Relaxed structures: P-3m1 SnS2(0001) on Fm-3m NaI(100)

5 cells of SnS2(0001) on 3 of NaI(100), with [1-100] along [001]; the film is strained by +4.5% and +0.5% in the plane and −2.0% along its normal. The learned potential PET-MAD placed the film on the substrate, for up to three pairs of terminations. DFT then relaxed up to 6 Å on each side of the interface, with the rest of the substrate held and the rest of the film rigid, and the same atoms of each slab alone.

The interface (18 I, 18 Na, 40 S and 20 Sn atoms), relaxed in r2SCAN+rVV10:
96
Lattice="4.512 4.512 0 -9.0239 4.512 0 0 0 53.76" pbc="T T F"
I -9.018 4.511 7.087
I -4.506 4.511 7.087
I 0.006 4.511 7.087
Na -2.249 2.256 7.26
Na -6.761 6.768 7.26
Na -2.249 6.768 7.26
Na -9.012 4.517 10.297
Na -4.5 4.517 10.297
Na 0.012 4.517 10.297
I -2.253 2.257 10.363
I -6.765 6.769 10.363
I -2.253 6.769 10.363
I 0 0 13.52
Na -2.256 2.256 13.52
Na 2.256 2.256 13.52
I -4.512 4.512 13.52
I 0 4.512 13.52
Na -2.256 6.768 13.52
Na 0 0 16.71
I -2.256 2.256 16.71
I 2.256 2.256 16.71
Na -4.512 4.512 16.71
Na 0 4.512 16.71
I -2.256 6.768 16.71
Na -2.242 2.265 19.908
I -4.502 4.517 19.885
I 0.013 4.52 19.885
Na -6.778 6.753 19.907
Na -2.245 6.773 19.908
I -4.521 9.01 19.886
Na -4.487 4.532 23.034
Na 0.038 4.541 23.034
Na -4.548 8.98 23.038
I -2.218 2.29 23.094
I -6.807 6.722 23.089
I -2.227 6.787 23.091
S -0.1 2.471 26.424
S -6.414 4.281 26.42
S -2.832 5.146 26.437
S 0.768 6.052 26.439
S -5.494 7.906 26.414
Sn -7.021 6.378 27.841
Sn -1.602 0.961 27.857
Sn -4.323 3.674 27.88
Sn -0.704 4.566 27.883
Sn -3.415 7.285 27.852
S -2.208 3.056 29.298
S 1.419 3.962 29.291
S -8.517 4.88 29.287
S -4.923 5.795 29.289
S -1.322 6.685 29.297
S -0.103 2.469 32.252
S -6.419 4.274 32.252
S -2.81 5.176 32.252
S 0.8 6.078 32.252
S -5.517 7.883 32.252
Sn -1.605 0.969 33.684
Sn -4.312 3.676 33.684
Sn -0.702 4.579 33.684
Sn -7.019 6.384 33.684
Sn -3.409 7.286 33.684
S -2.203 3.078 35.115
S 1.407 3.981 35.115
S -8.52 4.883 35.115
S -4.91 5.785 35.115
S -1.3 6.688 35.115
S -0.103 2.469 38.063
S -6.419 4.274 38.063
S -2.81 5.176 38.063
S 0.8 6.078 38.063
S -5.517 7.883 38.063
Sn -1.605 0.969 39.496
Sn -4.312 3.676 39.496
Sn -0.702 4.579 39.496
Sn -7.019 6.384 39.496
Sn -3.409 7.286 39.496
S -2.203 3.078 40.926
S 1.407 3.981 40.926
S -8.52 4.883 40.926
S -4.91 5.785 40.926
S -1.3 6.688 40.926
S -0.109 2.462 43.876
S -6.426 4.267 43.876
S -2.816 5.17 43.876
S 0.793 6.072 43.876
S -5.524 7.877 43.876
Sn -1.61 0.962 45.309
Sn -4.317 3.67 45.309
Sn -0.707 4.572 45.309
Sn -7.024 6.377 45.309
Sn -3.414 7.279 45.309
S -2.209 3.071 46.739
S 1.4 3.973 46.739
S -8.526 4.876 46.739
S -4.917 5.778 46.739
S -1.307 6.681 46.739

The strained slab of P-3m1 SnS2(0001) alone (40 S and 20 Sn atoms), relaxed in r2SCAN+rVV10:
60
Lattice="4.512 4.512 0 -9.0239 4.512 0 0 0 33.6" pbc="T T F"
S -0.097 2.468 6.652
S -6.416 4.273 6.651
S -2.804 5.174 6.651
S 0.804 6.076 6.652
S -5.513 7.88 6.651
Sn -1.596 0.965 8.082
Sn -4.303 3.671 8.082
Sn -0.694 4.574 8.082
Sn -7.011 6.378 8.084
Sn -3.401 7.28 8.083
S -2.195 3.073 9.514
S 1.414 3.975 9.515
S -8.513 4.876 9.515
S -4.902 5.778 9.515
S -1.292 6.681 9.514
S -0.103 2.455 12.463
S -6.42 4.259 12.463
S -2.81 5.162 12.463
S 0.799 6.064 12.463
S -5.517 7.869 12.463
Sn -1.605 0.955 13.895
Sn -4.312 3.662 13.895
Sn -0.702 4.564 13.895
Sn -7.019 6.369 13.895
Sn -3.409 7.272 13.895
S -2.203 3.064 15.326
S 1.407 3.966 15.326
S -8.52 4.869 15.326
S -4.91 5.771 15.326
S -1.301 6.673 15.326
S -0.103 2.455 18.274
S -6.42 4.259 18.274
S -2.81 5.162 18.274
S 0.799 6.064 18.274
S -5.517 7.869 18.274
Sn -1.605 0.955 19.707
Sn -4.312 3.662 19.707
Sn -0.702 4.564 19.707
Sn -7.019 6.369 19.707
Sn -3.409 7.272 19.707
S -2.203 3.064 21.137
S 1.407 3.966 21.137
S -8.52 4.869 21.137
S -4.91 5.771 21.137
S -1.301 6.673 21.137
S -0.109 2.448 24.087
S -6.426 4.253 24.087
S -2.816 5.155 24.087
S 0.793 6.058 24.087
S -5.524 7.863 24.087
Sn -1.61 0.948 25.519
Sn -4.317 3.655 25.519
Sn -0.708 4.558 25.519
Sn -7.024 6.362 25.519
Sn -3.415 7.265 25.519
S -2.21 3.057 26.949
S 1.4 3.959 26.949
S -8.526 4.861 26.949
S -4.917 5.764 26.949
S -1.307 6.666 26.949
